Relaxed crystal structures

MgTa2O6 (Pbcn), relaxed in PBE0:
{"group": "Pbcn", "cell": {"a": 14.205, "b": 5.714, "c": 5.037}, "sites": [["Mg", "4c", 0, 0.1604, 0.25], ["Ta", "8d", 0.16, 0.3221, 0.7404], ["O", "8d", 0.0794, 0.1168, 0.5904], ["O", "8d", 0.0969, 0.3956, 0.0692], ["O", "8d", 0.2441, 0.374, 0.4157]]}
